Relaxed point defects in Li3TeSe3Cl (R3m)

Each is one defect in a periodic cell, named by the atoms that it adds and removes. Nearby atoms may have rearranged, and its site needn't be the most stable one. Unless it was free, the lattice is the bulk crystal's, which may come from another functional.

One Cl vacancy (Cl5Li18Se18Te6, charge -1), loosely relaxed in r2SCAN+rVV10:
47
Lattice="0 -9.0433 -3.8062 0 0 11.4185 -11.7476 -2.2608 -3.8062" pbc="T T T"
Se -11.722 -8.777 -4.725
Cl -7.904 -8.9 -4.155
Li -7.899 -6.63 -3.791
Li -9.787 -10.112 -3.629
Li -10.001 -3.288 -3.332
Se -5.647 -3.557 -1.291
Se -1.984 -3.259 -1.261
Se -7.818 -6.848 -1.19
Se -9.779 -10.131 -0.997
Se -9.479 -3.43 -0.85
Cl -3.849 -7.238 -0.418
Li -5.912 -8.249 -0.19
Li -3.725 -4.889 -0.204
Li -11.694 -4.335 -0.175
Li -1.737 -8.098 -0.127
Li -6.017 -1.191 -0.139
Li -9.85 -7.799 0.143
Te -7.458 -4.671 0.05
Te -0.043 -4.145 0.053
Li -2.388 -1.291 0.332
Se -0.476 -0.301 1.672
Se -3.891 -4.75 2.333
Se -5.994 -7.94 2.424
Se -6.119 -1.431 2.383
Se -1.916 -7.898 2.546
Se -9.995 -8.011 2.773
Te -3.736 -2.233 2.768
Li -5.879 -5.621 3.641
Te -7.873 -8.969 3.74
Li -3.966 -9.024 3.688
Cl -7.944 -4.617 3.675
Cl -0.102 -4.383 3.708
Te -0.045 -9.045 3.758
Li -2.033 -5.633 3.836
Li -9.96 -5.685 3.921
Li -7.838 -2.352 4.013
Se -3.978 -9.043 6.339
Se -5.903 -5.64 6.252
Se -0.026 -2.187 6.335
Se -1.936 -5.797 6.474
Se -9.843 -5.311 6.497
Se -8.085 -2.253 6.623
Cl -3.974 -2.265 7.328
Te -4.038 -6.793 7.451
Li -1.986 -3.406 7.533
Li -5.961 -3.404 7.568
Li -0.162 -7.002 8.014

One Se vacancy (Cl6Li18Se17Te6, charge +2), loosely relaxed in r2SCAN+rVV10:
47
Lattice="0 -9.0433 -3.8062 0 0 11.4185 -11.7476 -2.2608 -3.8062" pbc="T T T"
Cl -7.9 -9.01 -4.124
Li -9.741 -10.39 -3.862
Li -5.907 -10.175 -3.899
Li -7.541 -6.726 -3.865
Te -10.794 -7.284 -3.449
Se -5.916 -10.178 -1.335
Se -9.832 -10.147 -1.316
Se -7.92 -6.843 -1.299
Se -9.945 -3.527 -1.251
Se -6.086 -3.444 -1.248
Se -0.042 -6.675 -1.143
Cl -3.865 -6.727 -0.339
Li -5.833 -7.924 -0.153
Te -7.986 -4.616 -0.122
Li -9.786 -7.984 0.086
Li -1.993 -7.97 0.095
Li -4.278 -4.562 0.094
Li -2.082 -0.814 0.138
Se -5.815 -7.912 2.421
Se -9.754 -7.898 2.604
Se -2.018 -7.948 2.6
Se -11.709 -4.493 2.589
Se -3.913 -4.479 2.566
Se -2.02 -1.139 2.629
Cl -0.032 -4.584 3.536
Te -7.729 -9.002 3.622
Li -5.91 -5.654 3.636
Te -0.013 -9.002 3.659
Cl -7.888 -4.489 3.681
Li -7.848 -2.204 3.737
Te -4.026 -2.234 3.665
Li -11.672 -9.078 3.76
Li -3.956 -9.055 3.816
Li -9.807 -5.679 3.788
Li -2.034 -5.684 3.818
Li -0.128 -2.314 3.842
Se -5.775 -5.501 6.219
Se -7.79 -2.201 6.305
Se -3.964 -8.912 6.385
Se -1.875 -5.654 6.372
Se -9.79 -5.645 6.458
Li -2.04 -3.312 7.201
Cl -11.738 -2.314 7.4
Te -3.919 -6.649 7.466
Li -5.89 -3.345 7.57
Li -9.668 -3.282 7.664
Cl -3.861 -2.315 7.986

One Se vacancy (Cl6Li18Se17Te6, charge +1, atomic moments summing to 0.6 μB), loosely relaxed in r2SCAN+rVV10:
47
Lattice="0 -9.0433 -3.8062 0 0 11.4185 -11.7476 -2.2608 -3.8062" pbc="T T T"
Cl -7.886 -9.009 -4.034
Li -9.791 -10.276 -3.9
Li -5.936 -10.167 -3.857
Li -7.738 -6.727 -3.87
Te -11.265 -7.026 -3.66
Se -9.8 -10.189 -1.325
Se -5.886 -10.164 -1.278
Se -7.851 -6.792 -1.291
Se 0 -6.749 -1.251
Se -9.892 -3.48 -1.288
Se -6.04 -3.403 -1.216
Cl -3.889 -6.743 -0.266
Te -11.722 -11.28 -0.131
Li -9.768 -7.96 -0.075
Li -5.876 -7.904 -0.062
Te -7.978 -4.568 -0.111
Li -1.931 -7.9 0.035
Li -4.287 -4.57 0.123
Li -2.066 -0.784 0.16
Se -5.805 -7.958 2.517
Se -9.713 -7.933 2.498
Se -1.971 -7.959 2.583
Se -11.687 -4.504 2.584
Se -3.883 -4.484 2.591
Se -1.987 -1.139 2.643
Cl -7.812 -4.508 3.642
Li -11.655 -9.029 3.738
Te -7.778 -9.033 3.656
Li -9.743 -5.711 3.727
Li -5.849 -5.686 3.721
Cl -0.011 -4.566 3.699
Te -3.988 -2.231 3.694
Li -3.902 -9.061 3.841
Li -1.987 -5.706 3.814
Li -0.045 -2.289 3.827
Li -7.846 -2.224 3.767
Se -9.78 -5.666 6.338
Se -5.835 -5.562 6.302
Se -7.778 -2.238 6.348
Se -3.984 -8.964 6.418
Se -1.94 -5.697 6.386
Li -2.033 -3.334 7.164
Cl -11.743 -2.278 7.364
Te -3.964 -6.698 7.488
Li -9.733 -3.387 7.578
Li -5.881 -3.38 7.619
Cl -3.842 -2.321 7.944

One interstitial Cl atom (Cl7Li18Se18Te6, charge +1), loosely relaxed in r2SCAN+rVV10:
49
Lattice="0 -9.0433 -3.8062 0 0 11.4185 -11.7476 -2.2608 -3.8062" pbc="T T T"
Se -11.654 -8.89 -4.878
Cl -7.849 -9.043 -4.004
Li -7.972 -6.767 -3.89
Li -9.778 -10.214 -3.725
Li -9.881 -3.182 -3.704
Se -7.754 -6.779 -1.347
Se -5.893 -3.42 -1.29
Se -2.029 -3.371 -1.284
Se -9.652 -10.353 -1.171
Se -9.812 -3.415 -1.179
Li -9.727 -7.973 -0.326
Li -5.79 -7.969 -0.192
Cl -3.822 -6.806 -0.241
Te -7.823 -4.559 -0.177
Li -1.859 -7.964 -0.011
Cl -11.653 -6.858 0.022
Li -11.746 -4.57 0.003
Li -3.943 -4.531 -0.045
Te -0.121 -4.338 -0.014
Li -5.935 -1.221 0.008
Li -2.268 -1.204 0.037
Cl -0.288 -0.082 0.06
Se -5.526 -7.963 2.417
Cl -10.601 -9.126 2.471
Se -9.118 -7.562 2.526
Se -3.794 -4.571 2.537
Se -1.789 -7.947 2.579
Se -11.739 -4.612 2.585
Se -5.85 -1.262 2.587
Se -1.974 -1.209 2.593
Cl -7.832 -4.728 3.488
Te -7.283 -9.086 3.734
Li -5.736 -5.697 3.681
Te -11.663 -2.368 3.726
Te -3.893 -2.355 3.73
Li -3.671 -9.052 3.805
Li -1.905 -5.727 3.849
Li -7.715 -2.434 3.83
Li -9.909 -5.569 4.044
Se -6.075 -5.684 6.21
Se -4.111 -9.049 6.322
Se -2.204 -5.693 6.436
Se -9.889 -5.46 6.524
Se -7.788 -2.204 6.456
Te -4.205 -6.805 7.44
Cl -3.983 -2.262 7.449
Li -5.889 -3.524 7.576
Li -2.017 -3.408 7.567
Li -0.601 -6.864 7.966

One interstitial Cl atom (Cl7Li18Se18Te6, charge -1), loosely relaxed in r2SCAN+rVV10:
49
Lattice="0 -9.0433 -3.8062 0 0 11.4185 -11.7476 -2.2608 -3.8062" pbc="T T T"
Se -11.627 -9.055 -5.029
Cl -7.867 -9.309 -3.912
Te -11.65 -6.793 -3.928
Te -3.939 -7.039 -3.823
Li -9.863 -10.37 -3.662
Li -9.721 -3.348 -3.722
Li -7.905 -7.052 -3.608
Se -5.648 -9.998 -1.393
Se -5.895 -3.543 -1.402
Se -1.773 -3.43 -1.36
Se -9.799 -3.532 -1.18
Se -9.882 -10.204 -1.095
Se -7.899 -6.952 -1.086
Cl -3.896 -6.736 -0.161
Li -3.83 -4.446 -0.178
Li -1.8 -1.148 -0.224
Li -1.908 -7.888 -0.139
Te -7.775 -4.616 -0.149
Li -5.822 -1.309 -0.127
Li -9.9 -7.966 0.146
Li -5.852 -7.929 0.112
Se -1.698 -0.994 2.279
Se -2.077 -7.925 2.44
Se -3.773 -4.346 2.351
Se -9.936 -7.688 2.68
Se -5.967 -7.654 2.691
Cl -8.079 -4.448 3.3
Cl -11.624 -11.249 3.371
Te -3.637 -2.085 3.47
Te -0.186 -9.06 3.632
Li -4.048 -9.001 3.737
Cl -0.131 -4.575 3.674
Li -0.044 -2.298 3.733
Li -2.124 -5.703 3.752
Li -5.913 -5.244 3.819
Te -7.963 -8.667 3.881
Li -9.979 -5.491 3.888
Li -7.511 -2.271 3.932
Cl -5.658 -3.282 5.059
Se -3.864 -9.193 6.308
Se -0.128 -2.246 6.3
Se -2.095 -5.796 6.364
Se -9.634 -5.675 6.46
Se -5.981 -6.063 6.623
Se -7.932 -1.878 6.694
Li -5.845 -3.436 7.371
Li -1.981 -3.52 7.477
Li -0.05 -6.75 7.6
Cl -3.852 -2.261 7.706

One interstitial Se atom (Cl6Li18Se19Te6, charge -2), loosely relaxed in r2SCAN+rVV10:
49
Lattice="0 -9.0433 -3.8062 0 0 11.4185 -11.7476 -2.2608 -3.8062" pbc="T T T"
Cl -8.001 -8.783 -4.506
Li -6.142 -9.943 -3.773
Li -9.851 -3.388 -3.799
Li -9.727 -10.092 -3.733
Li -7.856 -6.688 -3.62
Se -6.817 -9.552 -1.411
Se -2.065 -3.417 -1.26
Se -9.508 -10.354 -1.182
Se -0.02 -6.749 -1.182
Se -9.777 -3.275 -1.227
Se -5.833 -3.227 -1.131
Se -7.588 -6.757 -1.026
Cl -3.862 -7.04 -0.564
Cl -11.614 -6.923 -0.332
Li -9.582 -8.052 -0.103
Li -3.988 -4.782 -0.132
Li -11.594 -4.632 -0.081
Te -0.098 -4.485 -0.107
Te -7.821 -4.344 -0.073
Li -1.88 -7.969 0.021
Li -2.072 -1.15 0.046
Li -5.724 -8.089 0.247
Se -4.009 -5.141 2.347
Se -9.876 -8.056 2.472
Se -2.025 -7.963 2.583
Se -1.634 -1.089 2.555
Se -5.002 -2.939 2.691
Se -6.005 -7.932 2.762
Te -7.974 -9.224 3.654
Li -1.95 -5.629 3.71
Cl -7.989 -4.734 3.66
Li -9.952 -5.834 3.795
Li -7.571 -2.474 3.798
Li -3.964 -8.959 3.912
Li -5.919 -5.657 3.893
Te -3.354 -1.852 4.261
Se -1.965 -5.619 6.305
Se -7.855 -2.421 6.321
Se -0.047 -2.38 6.29
Se -9.89 -5.619 6.405
Se -5.896 -5.549 6.449
Se -4.019 -8.968 6.492
Cl -0.077 -9.056 7.33
Te -0.011 -0.101 7.385
Te -3.909 -6.673 7.512
Li -0.07 -6.797 7.612
Li -1.997 -3.366 7.551
Cl -3.98 -2.207 7.573
Li -5.945 -3.362 7.75

One interstitial Se atom (Cl6Li18Se19Te6, charge -1, atomic moments summing to 0.6 μB), loosely relaxed in r2SCAN+rVV10:
49
Lattice="0 -9.0433 -3.8062 0 0 11.4185 -11.7476 -2.2608 -3.8062" pbc="T T T"
Cl -7.938 -8.901 -4.318
Li -6.001 -10.108 -3.988
Li -9.772 -10.153 -3.76
Li -7.85 -6.682 -3.832
Li -9.838 -3.442 -3.755
Se -6.382 -10.094 -1.515
Se -5.753 -3.416 -1.305
Se -9.816 -10.185 -1.183
Se -7.741 -6.799 -1.247
Se -9.629 -3.381 -1.171
Se -2.003 -3.432 -1.167
Se -0.046 -6.782 -1.114
Cl -3.921 -7.059 -0.533
Cl -11.657 -6.759 -0.149
Li -3.905 -4.801 -0.143
Te -7.656 -4.539 -0.129
Te -0.018 -4.508 -0.058
Li -5.865 -8.131 -0.046
Li -9.696 -7.919 -0.013
Li -11.505 -4.507 0.032
Li -1.948 -7.997 0.076
Li -2.059 -1.157 0.05
Se -4.05 -5.044 2.325
Se -9.918 -8.049 2.547
Se -6.031 -7.999 2.53
Se -1.548 -1.083 2.544
Se -1.994 -7.663 2.666
Se -4.987 -2.875 3.257
Cl -8.024 -4.664 3.511
Te -7.945 -9.191 3.624
Li -3.968 -8.936 3.744
Te -0.086 -8.913 3.742
Li -6.014 -5.769 3.711
Li -9.983 -5.77 3.782
Li -7.94 -2.384 3.753
Li -2.063 -5.301 3.852
Te -2.974 -1.898 4.479
Se -3.94 -8.982 6.343
Se -5.898 -5.611 6.273
Se -7.938 -2.397 6.309
Se -9.868 -5.633 6.364
Se -1.979 -5.627 6.428
Se -0.122 -2.141 6.437
Te -3.984 -6.734 7.471
Li -5.938 -3.405 7.541
Cl -3.981 -2.215 7.582
Li -0.091 -6.826 7.714
Li -1.995 -3.387 7.689
Cl -0.046 -0.04 11.195

One interstitial Li atom (Cl6Li19Se18Te6, charge +1), loosely relaxed in r2SCAN+rVV10:
49
Lattice="0 -9.0433 -3.8062 0 0 11.4185 -11.7476 -2.2608 -3.8062" pbc="T T T"
Se -11.699 -8.988 -5.102
Cl -7.897 -9.068 -3.958
Te -11.641 -6.729 -4.029
Li -9.853 -10.256 -3.859
Li -7.851 -6.787 -3.946
Li -5.891 -10.076 -3.814
Se -7.935 -6.875 -1.381
Se -9.909 -3.441 -1.399
Se -9.794 -10.302 -1.261
Se -1.904 -3.406 -1.272
Se -5.84 -10.163 -1.156
Se -6.031 -3.509 -0.802
Te -8.19 -4.725 -0.173
Li -9.853 -8.032 -0.126
Li -1.888 -7.873 -0.077
Cl -3.928 -6.832 -0.104
Li -1.981 -1.12 -0.14
Li -5.976 -7.849 0.005
Li -3.781 -4.585 0.002
Li -6.152 -3.549 1.863
Se -1.945 -7.995 2.5
Se -9.744 -7.918 2.468
Se -1.965 -1.084 2.471
Se -5.88 -7.86 2.582
Se -3.886 -4.441 2.657
Cl -7.654 -4.429 3.463
Li -9.709 -5.624 3.626
Cl -0.027 -4.538 3.6
Li -11.725 -8.959 3.739
Te -7.842 -8.97 3.724
Li -0.075 -2.252 3.721
Li -3.92 -9.036 3.752
Li -1.944 -5.766 3.764
Te -3.806 -2.148 3.767
Li -5.744 -5.719 4.016
Li -7.863 -2.141 4.001
Se -9.73 -5.605 6.216
Se -3.966 -8.995 6.342
Se -1.973 -5.659 6.326
Se -0.008 -2.312 6.294
Se -5.842 -5.562 6.543
Se -7.717 -2.236 6.528
Cl -0.022 -8.988 7.424
Li -9.804 -3.366 7.447
Te -3.869 -6.78 7.511
Te -0.026 -0.089 7.453
Li -1.937 -3.424 7.564
Cl -3.919 -2.272 7.628
Li -5.878 -3.39 7.945

One interstitial Te atom (Cl6Li18Se18Te7, charge +4), loosely relaxed in r2SCAN+rVV10:
49
Lattice="0 -9.0433 -3.8062 0 0 11.4185 -11.7476 -2.2608 -3.8062" pbc="T T T"
Li -6.524 -9.689 -4.979
Li -7.886 -6.57 -3.765
Te -11.703 -6.658 -3.653
Li -9.853 -9.981 -3.641
Li -9.836 -3.32 -3.609
Cl -7.799 -8.862 -3.393
Cl -0.135 -9.002 -3.305
Li -3.937 -4.878 -1.306
Se -9.804 -10.256 -1.128
Se -7.797 -6.494 -1.127
Se -0.066 -6.546 -1.084
Se -9.692 -3.187 -1.045
Se -5.914 -3.207 -1.012
Se -1.962 -3.219 -1.041
Cl -11.716 -6.842 -0.12
Li -11.663 -4.555 -0.061
Li -9.706 -7.949 0.029
Li -5.862 -7.734 -0.041
Li -1.996 -7.744 0.051
Cl -3.926 -6.5 0.197
Te -7.923 -4.396 0.196
Te -3.926 -2.227 0.754
Se -5.797 -8.226 2.479
Se -11.632 -4.647 2.505
Se -1.997 -8.19 2.575
Se -9.739 -8.013 2.599
Se -3.913 -4.32 2.672
Se -5.807 -1.154 2.687
Se -2.113 -1.123 2.727
Li -5.898 -5.892 3.524
Te -7.809 -9.182 3.64
Li -1.854 -5.83 3.577
Li -3.912 -9.365 3.719
Te -11.73 -2.436 3.671
Cl -7.802 -4.711 3.825
Li -7.909 -2.434 3.822
Li -11.679 -8.982 3.924
Li -9.799 -5.821 3.891
Te -3.966 -2.196 4.128
Se -1.905 -5.881 6.213
Se -5.815 -5.829 6.163
Se -7.931 -2.398 6.392
Se -3.925 -9.13 6.48
Se -9.938 -5.49 6.489
Li -1.852 -3.554 7.332
Te -3.889 -6.73 7.435
Li -5.973 -3.571 7.425
Cl -3.91 -2.625 7.72
Li -1.325 -0.663 10.198

One interstitial Te atom (Cl6Li18Se18Te7, charge +3, atomic moments summing to 0.6 μB), loosely relaxed in r2SCAN+rVV10:
49
Lattice="0 -9.0433 -3.8062 0 0 11.4185 -11.7476 -2.2608 -3.8062" pbc="T T T"
Li -6.463 -9.746 -4.93
Se -3.96 -9.156 -4.712
Li -7.853 -6.595 -3.764
Li -9.89 -10.107 -3.721
Te -11.679 -6.723 -3.703
Li -9.798 -3.359 -3.704
Cl -7.911 -8.896 -3.523
Cl -0.041 -8.985 -3.414
Li -3.926 -4.903 -1.347
Se -9.812 -10.246 -1.187
Se -7.784 -6.629 -1.153
Se -0.09 -6.619 -1.114
Se -9.716 -3.33 -1.119
Se -1.913 -3.233 -1.087
Se -5.959 -3.259 -1.024
Cl -11.696 -6.849 -0.153
Li -11.717 -4.576 -0.067
Li -9.715 -7.982 0.001
Li -5.831 -7.834 -0.006
Li -2.015 -7.825 0.085
Cl -3.926 -6.558 0.144
Te -7.952 -4.524 0.159
Te -3.935 -2.221 0.61
Se -11.661 -4.607 2.511
Se -5.793 -8.145 2.565
Se -9.747 -7.974 2.57
Se -2.001 -8.14 2.657
Se -3.895 -4.457 2.705
Se -5.785 -1.22 2.654
Se -2.103 -1.18 2.692
Te -7.826 -9.135 3.644
Li -5.872 -5.822 3.659
Li -1.883 -5.788 3.687
Te -11.714 -2.4 3.686
Li -9.803 -5.779 3.84
Cl -7.825 -4.662 3.777
Li -7.886 -2.391 3.772
Li -3.918 -9.291 3.871
Li -11.68 -8.955 3.908
Te -3.939 -2.315 4.06
Se -5.844 -5.666 6.255
Se -1.87 -5.711 6.282
Se -9.891 -5.566 6.436
Se -7.9 -2.336 6.356
Li -5.971 -3.457 7.494
Li -1.835 -3.463 7.459
Te -3.876 -6.408 7.578
Cl -3.905 -2.533 7.664
Li -1.441 -0.653 10.264

Cl in place of one Li atom (Cl7Li17Se18Te6, charge +2), loosely relaxed in r2SCAN+rVV10:
48
Lattice="0 -9.0433 -3.8062 0 0 11.4185 -11.7476 -2.2608 -3.8062" pbc="T T T"
Se -11.679 -9.101 -4.924
Cl -7.632 -9.164 -4.247
Li -9.598 -10.375 -3.973
Li -7.872 -6.879 -3.998
Te -11.462 -6.938 -3.74
Te -4.367 -6.223 -3.549
Se -9.777 -10.286 -1.407
Se -7.943 -7.122 -1.439
Se -9.726 -3.605 -1.396
Se -5.89 -3.956 -1.109
Se -1.977 -3.48 -0.691
Li -5.804 -1.5 -0.391
Cl -3.871 -7.159 -0.276
Li -5.949 -8.173 -0.193
Te -7.996 -4.952 -0.169
Li -9.877 -8.131 -0.124
Li -1.942 -0.872 -0.125
Li -1.827 -8.124 0.049
Li -4.027 -4.976 0.206
Se -5.823 -1.303 2.258
Se -9.902 -7.875 2.406
Se -6.002 -7.738 2.363
Se -1.922 -1.213 2.406
Se -1.93 -7.97 2.6
Se -3.861 -4.623 2.685
Te -11.673 -2.43 3.532
Li 0.001 -2.362 3.542
Cl -11.626 -11.244 3.56
Te -7.903 -8.875 3.555
Li -4.086 -8.88 3.552
Li -9.978 -5.664 3.613
Te -3.902 -2.258 3.556
Li -5.968 -5.576 3.721
Cl -0.066 -4.638 3.663
Cl -7.985 -4.521 3.718
Li -7.802 -2.236 3.68
Li -1.99 -5.751 3.855
Li -11.588 -8.998 3.972
Se -0.135 -2.33 6.102
Se -3.185 -7.842 6.164
Se -9.852 -5.725 6.26
Se -7.74 -2.091 6.307
Se -6.04 -5.189 6.417
Se -2.097 -5.749 6.692
Li -9.667 -3.403 7.428
Li -6.013 -2.941 7.938
Cl -1.397 -3.185 8.587
Cl -4.463 -1.392 8.997

Cl in place of one Te atom (Cl7Li18Se18Te5, charge -1), loosely relaxed in r2SCAN+rVV10:
48
Lattice="0 -9.0433 -3.8062 0 0 11.4185 -11.7476 -2.2608 -3.8062" pbc="T T T"
Se -11.745 -9.053 -4.995
Cl -7.726 -8.981 -4.215
Te -11.732 -6.8 -3.883
Li -9.68 -10.126 -3.807
Li -7.805 -6.75 -3.76
Se -9.535 -10.073 -1.321
Se -7.927 -6.807 -1.175
Se -9.793 -3.398 -1.214
Se -5.918 -3.412 -1.173
Se -1.954 -3.425 -1.162
Cl -11.743 -11.289 -1.099
Cl -4.057 -6.725 -0.395
Te -7.879 -4.543 -0.057
Li -9.851 -8.027 0.046
Li -5.947 -7.929 0.031
Li -2.08 -7.85 -0.027
Li -5.835 -1.128 0.044
Li -1.932 -1.141 -0.01
Li -3.941 -4.499 0.075
Se -2.216 -7.865 2.462
Se -9.783 -7.889 2.612
Se -5.814 -7.933 2.605
Se -5.875 -1.151 2.63
Se -1.96 -1.122 2.579
Se -3.883 -4.512 2.653
Cl -0.026 -4.606 3.491
Cl -11.734 -11.275 3.657
Te -7.823 -9.019 3.673
Cl -7.809 -4.553 3.705
Te -3.894 -2.233 3.733
Li -11.741 -9 3.83
Li -1.949 -5.778 3.813
Li -5.824 -5.677 3.827
Li -9.846 -5.587 3.824
Li -7.875 -2.274 3.825
Li -0.009 -2.341 3.801
Li -3.86 -9.057 3.853
Se -0.029 -2.423 6.302
Se -3.877 -9.014 6.423
Se -9.787 -5.669 6.415
Se -5.836 -5.634 6.409
Se -1.93 -5.585 6.392
Se -7.809 -2.243 6.406
Te -3.867 -6.746 7.504
Li -9.779 -3.391 7.6
Cl -3.941 -2.286 7.563
Li -5.91 -3.409 7.666
Li -1.911 -3.323 7.673

Se in place of one Cl atom (Cl5Li18Se19Te6, charge -1), loosely relaxed in r2SCAN+rVV10:
48
Lattice="0 -9.0433 -3.8062 0 0 11.4185 -11.7476 -2.2608 -3.8062" pbc="T T T"
Se -11.743 -11.271 -6.727
Se -11.734 -8.847 -5.059
Li -9.831 -10.188 -3.992
Cl -7.826 -9.031 -4.004
Te -11.729 -6.513 -3.858
Li -7.87 -6.735 -3.827
Li -9.724 -3.395 -3.782
Se -9.83 -10.204 -1.324
Se -7.726 -6.838 -1.255
Se -1.926 -3.258 -1.306
Se -9.628 -3.469 -1.238
Se -5.763 -3.429 -1.22
Li -1.875 -7.951 -0.189
Cl -3.879 -6.802 -0.17
Li -11.728 -4.494 -0.205
Li -9.739 -7.931 -0.111
Cl -11.745 -6.813 -0.122
Li -5.833 -8.003 -0.031
Te -7.649 -4.623 -0.023
Li -3.79 -4.497 -0.036
Li -5.853 -1.167 0.008
Li -2.03 -1.11 0.013
Se -9.803 -7.96 2.492
Se -1.955 -7.948 2.478
Se -3.981 -4.617 2.54
Se -2.073 -1.226 2.548
Se -5.922 -7.927 2.571
Se -5.947 -1.219 2.589
Te -7.883 -9.052 3.689
Li -9.86 -5.696 3.74
Li -1.988 -5.692 3.705
Cl -7.88 -4.536 3.671
Li -3.919 -8.997 3.767
Li -5.902 -5.685 3.79
Te -4.047 -2.404 3.753
Li -7.914 -2.251 3.774
Se -1.977 -5.673 6.31
Se -9.766 -5.544 6.31
Se -0.012 -2.249 6.273
Se -3.931 -8.999 6.36
Se -5.871 -5.631 6.38
Se -7.845 -2.241 6.363
Te -0.015 -0.017 7.426
Te -3.914 -6.759 7.477
Li -1.934 -3.401 7.538
Cl -3.918 -2.236 7.453
Li -0.02 -6.677 7.636
Li -5.907 -3.383 7.638

Se in place of one Li atom (Cl6Li17Se19Te6, charge +1), loosely relaxed in r2SCAN+rVV10:
48
Lattice="0 -9.0433 -3.8062 0 0 11.4185 -11.7476 -2.2608 -3.8062" pbc="T T T"
Se -11.7 -9.029 -4.965
Cl -7.848 -9.002 -3.943
Li -9.762 -10.232 -3.82
Te -11.636 -6.812 -3.826
Li -7.776 -6.718 -3.825
Li -9.72 -3.372 -3.754
Se -7.871 -6.793 -1.258
Se -1.855 -3.433 -1.275
Se -9.811 -10.162 -1.225
Se -9.845 -3.445 -1.185
Se -6.01 -3.431 -1.245
Cl -3.903 -6.797 -0.197
Li -5.902 -7.937 -0.097
Li -1.936 -7.95 -0.05
Te -7.899 -4.583 -0.067
Li -4.04 -4.529 -0.111
Li -5.903 -1.16 -0.083
Li -2.003 -1.003 -0.084
Li -9.728 -7.932 0.026
Se -5.854 -7.926 2.467
Se -1.941 -7.942 2.543
Se -3.926 -4.494 2.478
Se -11.486 -4.42 2.474
Se -5.902 -1.153 2.506
Se -2.02 -1.151 2.501
Se -9.709 -7.945 2.578
Te -3.97 -2.262 3.63
Li -0.103 -2.314 3.644
Cl -11.717 -11.296 3.692
Te -7.741 -9.057 3.661
Te -0.005 -8.977 3.705
Li -5.85 -5.688 3.687
Li -2.014 -5.624 3.668
Cl -7.822 -4.536 3.738
Li -3.953 -8.96 3.772
Cl -0.006 -4.577 3.784
Li -7.832 -2.248 3.785
Li -11.601 -9.012 3.897
Li -9.75 -5.769 3.873
Se -1.9 -5.881 6.342
Se -5.835 -5.579 6.302
Se -7.831 -2.244 6.345
Se -3.971 -8.915 6.378
Se -9.776 -5.638 6.429
Te -4.012 -6.709 7.55
Li -5.94 -3.368 7.589
Se -1.18 -3.802 7.74
Cl -4.088 -2.127 7.923

Se in place of one Li atom (Cl6Li17Se19Te6, charge +3), loosely relaxed in r2SCAN+rVV10:
48
Lattice="0 -9.0433 -3.8062 0 0 11.4185 -11.7476 -2.2608 -3.8062" pbc="T T T"
Te -11.73 -6.732 -3.958
Li -9.835 -10.211 -3.913
Li -5.917 -10.17 -3.893
Cl -7.9 -9.02 -3.878
Li -7.871 -6.732 -3.877
Li -9.682 -3.441 -3.777
Te -4.206 -6.651 -3.67
Se -1.945 -3.381 -1.553
Se -9.928 -10.402 -1.267
Se -5.873 -10.148 -1.323
Se -7.802 -6.751 -1.313
Se -5.912 -3.367 -1.313
Se -0.059 -6.731 -1.229
Se -9.806 -3.451 -1.22
Li -9.677 -7.992 -0.104
Cl -3.931 -6.83 -0.057
Li -4.108 -4.584 -0.086
Te -7.805 -4.533 -0.132
Li -5.936 -7.952 -0.034
Li -1.957 -7.951 0.002
Cl -11.718 -6.938 -0.027
Li -2.104 -0.908 0.117
Se -9.824 -7.944 2.543
Se -3.902 -4.461 2.463
Se -2.023 -7.96 2.617
Se -5.95 -7.908 2.558
Se -1.973 -1.159 2.614
Li -9.503 -5.621 3.53
Li -0.027 -2.451 3.502
Li -2.008 -5.588 3.614
Li -5.779 -5.663 3.702
Te -3.988 -2.254 3.669
Li -11.611 -9.278 3.777
Te -7.849 -9.006 3.763
Li -4.037 -9.043 3.787
Cl -7.684 -4.405 3.822
Li -7.794 -2.123 3.827
Te -0.118 -8.922 3.859
Se -9.831 -5.651 6.248
Se -3.898 -8.735 6.433
Se -5.869 -5.492 6.354
Se -7.846 -2.176 6.402
Se -0.077 -2.303 6.49
Se -1.978 -5.64 6.59
Cl -11.745 -2.44 7.443
Li -5.802 -3.205 7.546
Cl -3.711 -2.248 7.717
Se -0.602 -4.164 7.91

Se in place of one Li atom (Cl6Li17Se19Te6, charge -1), loosely relaxed in r2SCAN+rVV10:
48
Lattice="0 -9.0433 -3.8062 0 0 11.4185 -11.7476 -2.2608 -3.8062" pbc="T T T"
Se -11.734 -8.999 -4.98
Cl -7.88 -9.116 -3.95
Te -4.117 -7.005 -3.917
Li -7.96 -6.841 -3.761
Li -9.864 -10.216 -3.721
Li -9.93 -3.324 -3.745
Se -1.977 -3.391 -1.522
Se -7.797 -6.804 -1.183
Se -9.865 -3.439 -1.194
Se -5.96 -3.439 -1.241
Se -9.604 -10.047 -1.142
Cl -11.633 -6.998 -0.494
Te -7.887 -4.547 -0.086
Li -3.873 -4.433 -0.056
Te -0.176 -4.424 -0.146
Li -2.085 -1.213 -0.141
Te -11.547 -11.069 0.043
Li -5.809 -7.92 -0.038
Li -1.87 -7.924 0.048
Cl -3.842 -6.745 0.027
Li -9.654 -7.871 0.143
Li -5.931 -1.248 0.058
Se -11.066 -4.203 2.385
Se -5.901 -7.933 2.548
Se -1.968 -1.072 2.488
Se -3.797 -4.468 2.627
Se -5.821 -1.141 2.618
Se -1.85 -7.984 2.691
Se -9.822 -7.872 2.696
Li -0.172 -2.493 3.645
Te -7.825 -9.029 3.735
Cl -7.739 -4.506 3.673
Te -3.807 -2.221 3.749
Li -3.933 -9.164 3.775
Li -5.76 -5.667 3.816
Li -7.706 -2.23 3.889
Li -9.69 -5.68 3.988
Li -1.899 -5.638 4.021
Se -1.352 -2.997 6.054
Se -4.104 -9.222 6.313
Se -6.039 -5.834 6.355
Se -7.986 -2.233 6.427
Se -9.848 -5.587 6.494
Se -2.222 -5.585 6.609
Cl -0.162 -8.969 7.453
Cl -4.254 -2.332 7.51
Li -6.087 -3.575 7.582
Li -0.177 -6.661 7.687
